Relaxed structures: R-3m Ti5Al2C3(0001) on P21/c Co2Al9(101)

8 cells of Ti5Al2C3(0001) on 1 of Co2Al9(101), with [1-210] along [010]; the film is strained by +2.6% and +1.5% in the plane and −1.1% along its normal. The learned potential PET-MAD placed the film on the substrate, for up to three pairs of terminations. DFT then relaxed up to 6 Å on each side of the interface, with the rest of the substrate held and the rest of the film rigid, and the same atoms of each slab alone.

The interface (61 Al, 24 C, 10 Co and 40 Ti atoms), relaxed in r2SCAN+rVV10:
135
Lattice="6.2156 0 0 0 10.8744 0 0 0 40.32" pbc="T T F"
Al 3.182 6.687 6.853
Al 4.851 1.515 7.54
Co 3.915 8.801 7.489
Al 5.967 9.898 7.8
Al 4.182 4.458 7.868
Al 2.404 2.504 8.141
Al 5.532 7.193 8.152
Al 2.722 10.743 8.197
Al 1.437 5.347 8.455
Al 1.932 8.16 8.663
Co 0.668 0.966 8.764
Al 0.024 3.145 9.206
Co 5.522 5.295 9.682
Al 4.279 9.018 9.8
Al 3.393 6.347 10.098
Al 4.924 0.929 10.194
Al 0.716 9.979 10.421
Al 3.813 3.621 10.499
Al 1.759 1.819 10.778
Al 0.255 7.292 10.793
Al 1.206 4.643 11.114
Co 2.393 8.3 11.157
Al 3.102 10.492 11.653
Co 3.831 1.807 12.119
Al 5.03 5.457 12.149
Al 5.986 2.825 12.441
Al 4.421 8.263 12.483
Al 5.51 0.148 12.844
Al 2.402 6.459 12.766
Al 2.901 3.775 13.142
Al 1.315 9.229 13.127
Al 1.979 1.121 13.523
Co 0.733 4.774 13.489
Al 0.023 6.956 13.925
Co 5.533 9.116 14.532
Al 4.261 2.056 14.664
Al 4.845 4.715 14.901
Al 0.737 2.996 15.139
Al 3.754 7.514 15.054
Al 3.502 10.244 15.125
Al 2.039 5.475 15.282
Al 0.18 0.316 15.42
Al 1.352 8.586 15.727
Co 2.334 1.33 15.985
Al 5.761 6.908 16.718
Co 3.794 5.648 16.861
Al 2.843 3.414 17.214
Al 5.434 9.566 17.398
Al 4.22 1.099 17.476
Al 0.634 1.897 17.642
Al 5.55 4.267 17.581
Al 2.082 10.397 17.621
Al 3.374 7.871 17.706
Al 1.618 5.747 17.844
Co 1.06 8.208 18.024
Ti 2.318 1.5 19.837
Ti 3.834 4.267 19.846
Ti 5.443 6.965 19.785
Ti 5.417 1.522 19.913
Ti 0.769 4.175 19.908
Ti 0.755 9.641 19.931
Ti 3.818 9.673 19.859
Ti 2.299 6.985 19.997
C 3.859 0.6 20.944
C 2.324 3.309 20.938
C 5.401 3.326 20.94
C 0.734 6.028 20.95
C 3.888 6.035 20.928
C 5.393 8.747 20.926
C 0.755 0.617 20.952
C 2.308 8.778 21.011
Ti 0.759 2.408 22.223
Ti 3.856 2.419 22.212
Ti 2.309 5.127 22.235
Ti 5.412 5.133 22.207
Ti 0.733 7.846 22.244
Ti 3.876 7.853 22.231
Ti 2.31 10.587 22.228
Ti 5.407 10.571 22.221
C 2.307 1.514 23.512
C 5.414 1.511 23.513
C 0.753 4.227 23.51
C 3.861 4.228 23.507
C 2.308 6.945 23.51
C 5.41 6.946 23.512
C 0.75 9.669 23.515
C 3.862 9.669 23.514
Ti 0.752 0.6 24.565
Ti 3.86 0.6 24.565
Ti 2.306 3.319 24.565
Ti 5.414 3.319 24.565
Ti 0.752 6.037 24.565
Ti 3.86 6.037 24.565
Ti 2.306 8.756 24.565
Ti 5.414 8.756 24.565
Al 0.753 2.41 26.835
Al 3.861 2.41 26.835
Al 2.307 5.129 26.835
Al 5.415 5.129 26.835
Al 0.753 7.847 26.835
Al 3.861 7.847 26.835
Al 2.307 10.566 26.835
Al 5.415 10.566 26.835
Ti 0.757 0.602 29.067
Ti 3.865 0.602 29.067
Ti 2.311 3.32 29.067
Ti 5.418 3.32 29.067
Ti 0.757 6.039 29.067
Ti 3.865 6.039 29.067
Ti 2.311 8.758 29.067
Ti 5.418 8.758 29.067
C 2.311 1.508 30.197
C 5.419 1.508 30.197
C 0.757 4.227 30.197
C 3.865 4.227 30.197
C 2.311 6.945 30.197
C 5.419 6.945 30.197
C 0.757 9.664 30.197
C 3.865 9.664 30.197
Ti 0.757 2.414 31.34
Ti 3.865 2.414 31.34
Ti 2.311 5.133 31.34
Ti 5.419 5.133 31.34
Ti 0.757 7.851 31.34
Ti 3.865 7.851 31.34
Ti 2.311 10.57 31.34
Ti 5.419 10.57 31.34
Al 0.764 0.604 33.546
Al 3.871 0.604 33.546
Al 2.317 3.323 33.546
Al 5.425 3.323 33.546
Al 0.764 6.041 33.546
Al 3.871 6.041 33.546
Al 2.317 8.76 33.546
Al 5.425 8.76 33.546

The strained slab of R-3m Ti5Al2C3(0001) alone (16 Al, 24 C and 40 Ti atoms), relaxed in r2SCAN+rVV10:
80
Lattice="6.2156 0 0 0 10.8744 0 0 0 26.88" pbc="T T F"
Ti 2.31 1.501 6.615
Ti 5.418 1.501 6.615
Ti 0.756 4.219 6.615
Ti 3.864 4.219 6.615
Ti 2.31 6.938 6.615
Ti 5.418 6.938 6.615
Ti 0.756 9.657 6.615
Ti 3.864 9.657 6.615
C 0.756 0.591 7.6
C 3.864 0.591 7.6
C 2.31 3.309 7.6
C 5.418 3.309 7.6
C 0.756 6.028 7.6
C 3.864 6.028 7.6
C 2.31 8.747 7.6
C 5.418 8.747 7.6
Ti 0.756 2.404 8.927
Ti 3.864 2.404 8.927
Ti 2.31 5.123 8.927
Ti 5.418 5.123 8.927
Ti 0.756 7.842 8.927
Ti 3.864 7.842 8.927
Ti 2.31 10.56 8.927
Ti 5.418 10.56 8.927
C 2.31 1.499 10.195
C 5.418 1.499 10.195
C 0.756 4.217 10.195
C 3.864 4.217 10.195
C 2.31 6.936 10.195
C 5.418 6.936 10.195
C 0.756 9.654 10.195
C 3.864 9.654 10.195
Ti 0.756 0.589 11.248
Ti 3.864 0.589 11.248
Ti 2.31 3.308 11.248
Ti 5.418 3.308 11.248
Ti 0.756 6.026 11.248
Ti 3.864 6.026 11.248
Ti 2.31 8.745 11.248
Ti 5.418 8.745 11.248
Al 0.757 2.399 13.519
Al 3.865 2.399 13.519
Al 2.311 5.118 13.519
Al 5.419 5.118 13.519
Al 0.757 7.836 13.519
Al 3.865 7.836 13.519
Al 2.311 10.555 13.519
Al 5.419 10.555 13.519
Ti 0.761 0.591 15.751
Ti 3.869 0.591 15.751
Ti 2.315 3.309 15.751
Ti 5.423 3.309 15.751
Ti 0.761 6.028 15.751
Ti 3.869 6.028 15.751
Ti 2.315 8.747 15.751
Ti 5.423 8.747 15.751
C 2.315 1.497 16.88
C 5.423 1.497 16.88
C 0.761 4.216 16.88
C 3.869 4.216 16.88
C 2.315 6.934 16.88
C 5.423 6.934 16.88
C 0.761 9.653 16.88
C 3.869 9.653 16.88
Ti 0.761 2.403 18.023
Ti 3.869 2.403 18.023
Ti 2.315 5.122 18.023
Ti 5.423 5.122 18.023
Ti 0.761 7.84 18.023
Ti 3.869 7.84 18.023
Ti 2.315 10.559 18.023
Ti 5.423 10.559 18.023
Al 0.768 0.593 20.229
Al 3.876 0.593 20.229
Al 2.322 3.312 20.229
Al 5.43 3.312 20.229
Al 0.768 6.03 20.229
Al 3.876 6.03 20.229
Al 2.322 8.749 20.229
Al 5.43 8.749 20.229

The interface (61 Al, 24 C, 10 Co and 40 Ti atoms), relaxed in r2SCAN+rVV10:
135
Lattice="6.2156 0 0 0 10.8744 0 0 0 40.32" pbc="T T F"
Co 4.143 9.183 7.009
Al 4.809 0.814 7.077
Al 0.179 9.65 7.277
Al 3.845 4.721 7.483
Al 5.277 7.177 7.574
Al 2.519 2.448 7.685
Al 1.337 5.455 7.998
Al 2.25 7.995 7.975
Al 2.619 10.661 7.968
Co 0.665 0.958 8.297
Al 6.113 3.128 8.387
Co 5.474 5.282 9.104
Al 4.399 9.057 9.314
Al 3.374 6.321 9.722
Al 5.024 0.991 9.785
Al 3.836 3.596 10.01
Al 0.731 9.958 9.964
Al 0.294 7.285 10.165
Al 1.715 1.868 10.279
Al 1.155 4.578 10.577
Co 2.428 8.313 10.627
Al 3.11 10.508 11.141
Co 3.826 1.813 11.634
Al 5.059 5.47 11.643
Al 5.973 2.819 12.006
Al 4.432 8.249 11.979
Al 5.51 0.148 12.343
Al 2.402 6.459 12.266
Al 1.313 9.218 12.627
Al 2.881 3.766 12.684
Al 1.925 1.115 13.027
Co 0.734 4.823 13.037
Al 0.004 7.023 13.471
Co 5.482 9.189 13.904
Al 4.321 1.87 14.084
Al 4.976 4.821 14.361
Al 3.688 7.489 14.514
Al 3.344 10.214 14.511
Al 0.655 2.916 14.648
Al 1.688 5.759 15.072
Al 0.213 0.202 15.198
Al 1.194 8.517 15.352
Co 2.345 1.361 15.456
Al 3.105 3.577 15.559
Co 3.848 5.774 16.207
Al 4.941 8.842 16.278
Al 6.014 6.673 17.176
Al 5.291 4.247 17.311
Al 2.435 10.402 17.256
Al 0.903 2.112 17.364
Al 2.736 7.447 17.407
Al 3.611 1.94 17.55
Al 2.063 4.786 17.608
Co 0.701 8.795 17.717
Al 5.405 10.806 17.715
Ti 3.796 5.792 19.631
Ti 5.36 2.984 19.717
Ti 0.687 5.806 19.722
Ti 5.341 8.559 19.666
Ti 0.731 0.338 19.797
Ti 3.786 0.364 19.827
Ti 2.24 3.049 19.774
Ti 2.205 8.568 19.763
C 3.808 3.986 20.747
C 5.334 6.712 20.728
C 5.362 1.245 20.835
C 0.675 3.979 20.768
C 2.24 6.708 20.758
C 0.666 9.418 20.839
C 3.793 9.423 20.802
C 2.248 1.268 20.855
Ti 5.34 4.886 22.042
Ti 3.793 7.601 22.045
Ti 0.685 2.171 22.09
Ti 3.799 2.179 22.096
Ti 2.245 4.897 22.055
Ti 0.673 7.605 22.064
Ti 2.236 10.321 22.11
Ti 5.35 10.316 22.095
C 0.683 5.79 23.349
C 3.791 5.792 23.343
C 0.684 0.355 23.371
C 3.793 0.355 23.37
C 2.241 3.082 23.361
C 5.347 3.083 23.357
C 2.238 8.503 23.359
C 5.344 8.502 23.355
Ti 2.238 1.266 24.413
Ti 5.346 1.266 24.413
Ti 0.684 3.984 24.413
Ti 3.792 3.984 24.413
Ti 2.238 6.703 24.413
Ti 5.346 6.703 24.413
Ti 0.684 9.421 24.413
Ti 3.792 9.421 24.413
Al 0.685 2.174 26.683
Al 3.793 2.174 26.683
Al 2.239 4.893 26.683
Al 5.346 4.893 26.683
Al 0.685 7.611 26.683
Al 3.793 7.611 26.683
Al 2.239 10.33 26.683
Al 5.346 10.33 26.683
Ti 2.243 1.264 28.915
Ti 5.351 1.264 28.915
Ti 0.689 3.982 28.915
Ti 3.797 3.982 28.915
Ti 2.243 6.701 28.915
Ti 5.351 6.701 28.915
Ti 0.689 9.42 28.915
Ti 3.797 9.42 28.915
C 0.689 0.357 30.045
C 3.797 0.357 30.045
C 2.243 3.076 30.045
C 5.351 3.076 30.045
C 0.689 5.795 30.045
C 3.797 5.795 30.045
C 2.243 8.513 30.045
C 5.351 8.513 30.045
Ti 0.689 2.17 31.188
Ti 3.797 2.17 31.188
Ti 2.243 4.889 31.188
Ti 5.351 4.889 31.188
Ti 0.689 7.607 31.188
Ti 3.797 7.607 31.188
Ti 2.243 10.326 31.188
Ti 5.351 10.326 31.188
Al 2.249 1.262 33.394
Al 5.357 1.262 33.394
Al 0.696 3.98 33.394
Al 3.803 3.98 33.394
Al 2.249 6.699 33.394
Al 5.357 6.699 33.394
Al 0.696 9.417 33.394
Al 3.803 9.417 33.394

The interface (61 Al, 24 C, 10 Co and 40 Ti atoms), relaxed in r2SCAN+rVV10:
135
Lattice="6.2156 0 0 0 10.8744 0 0 0 40.32" pbc="T T F"
Al 4.847 1.324 7.027
Al 6.15 9.788 7.324
Al 3.995 4.663 7.462
Al 2.467 2.507 7.639
Al 5.481 7.218 7.719
Al 2.731 10.711 7.935
Al 1.451 5.437 8.026
Al 2.005 8.107 8.164
Co 0.671 0.978 8.262
Al 6.19 3.159 8.57
Co 5.525 5.305 9.156
Al 4.322 9.018 9.345
Al 4.928 0.925 9.697
Al 3.412 6.371 9.665
Al 3.828 3.607 10.007
Al 0.712 9.982 9.95
Al 1.738 1.842 10.275
Al 0.273 7.277 10.332
Al 1.182 4.595 10.614
Co 2.398 8.317 10.664
Al 3.101 10.497 11.193
Co 3.831 1.802 11.625
Al 5.033 5.446 11.663
Al 5.977 2.812 11.995
Al 4.42 8.251 12.013
Al 2.402 6.459 12.276
Al 5.51 0.148 12.353
Al 1.313 9.218 12.637
Al 2.878 3.782 12.678
Al 1.889 1.214 12.982
Co 0.712 4.776 13.078
Al 0.011 7.008 13.455
Al 4.285 1.956 13.939
Co 5.506 9.161 13.944
Al 3.373 10.206 14.332
Al 4.9 4.891 14.401
Al 3.852 7.536 14.775
Al 0.382 0.156 14.904
Al 0.544 2.941 14.889
Al 1.725 5.818 15.042
Al 1.248 8.474 15.341
Co 2.431 1.312 15.451
Al 3.025 3.592 15.54
Al 4.78 1.396 16.41
Co 3.77 5.705 16.365
Al 5.167 9.299 16.511
Al 6.027 6.722 17.029
Al 2.787 10.301 17.038
Co 0.529 2.547 17.378
Al 5.017 4.089 17.398
Al 3.004 7.621 17.445
Al 1.649 4.782 17.526
Al 0.438 0.233 17.628
Al 2.768 2.135 17.719
Co 0.952 8.78 17.704
Ti 4.721 1.284 19.66
Ti 0.125 3.94 19.729
Ti 3.175 3.964 19.734
Ti 4.71 6.646 19.661
Ti 1.593 6.685 19.682
Ti 3.115 9.369 19.719
Ti 1.596 1.247 19.825
Ti 0.044 9.374 19.765
C 3.172 5.776 20.747
C 4.688 8.455 20.733
C 0.037 0.335 20.793
C 3.178 0.318 20.773
C 4.738 3.046 20.767
C 1.632 3.058 20.826
C 0.054 5.776 20.754
C 1.602 8.479 20.801
Ti 4.729 4.863 22.049
Ti 0.049 7.564 22.05
Ti 3.163 7.566 22.047
Ti 4.706 10.303 22.044
Ti 0.048 2.147 22.069
Ti 3.184 2.141 22.069
Ti 1.624 4.876 22.061
Ti 1.608 10.291 22.077
C 1.615 1.237 23.348
C 4.719 1.233 23.343
C 0.06 3.96 23.339
C 3.171 3.959 23.34
C 1.612 6.674 23.338
C 4.718 6.675 23.335
C 0.054 9.39 23.342
C 3.165 9.389 23.339
Ti 0.058 0.326 24.395
Ti 3.166 0.326 24.395
Ti 1.612 3.045 24.395
Ti 4.72 3.045 24.395
Ti 0.058 5.763 24.395
Ti 3.166 5.763 24.395
Ti 1.612 8.482 24.395
Ti 4.72 8.482 24.395
Al 0.059 2.136 26.665
Al 3.167 2.136 26.665
Al 1.613 4.855 26.665
Al 4.72 4.855 26.665
Al 0.059 7.573 26.665
Al 3.167 7.573 26.665
Al 1.613 10.292 26.665
Al 4.72 10.292 26.665
Ti 0.063 0.328 28.897
Ti 3.171 0.328 28.897
Ti 1.617 3.046 28.897
Ti 4.724 3.046 28.897
Ti 0.063 5.765 28.897
Ti 3.171 5.765 28.897
Ti 1.617 8.484 28.897
Ti 4.724 8.484 28.897
C 1.617 1.234 30.026
C 4.725 1.234 30.026
C 0.063 3.953 30.026
C 3.171 3.953 30.026
C 1.617 6.671 30.026
C 4.725 6.671 30.026
C 0.063 9.39 30.026
C 3.171 9.39 30.026
Ti 0.063 2.14 31.169
Ti 3.171 2.14 31.169
Ti 1.617 4.859 31.169
Ti 4.725 4.859 31.169
Ti 0.063 7.578 31.169
Ti 3.171 7.578 31.169
Ti 1.617 10.296 31.169
Ti 4.725 10.296 31.169
Al 0.07 0.33 33.375
Al 3.177 0.33 33.375
Al 1.623 3.049 33.375
Al 4.731 3.049 33.375
Al 0.07 5.767 33.375
Al 3.177 5.767 33.375
Al 1.623 8.486 33.375
Al 4.731 8.486 33.375
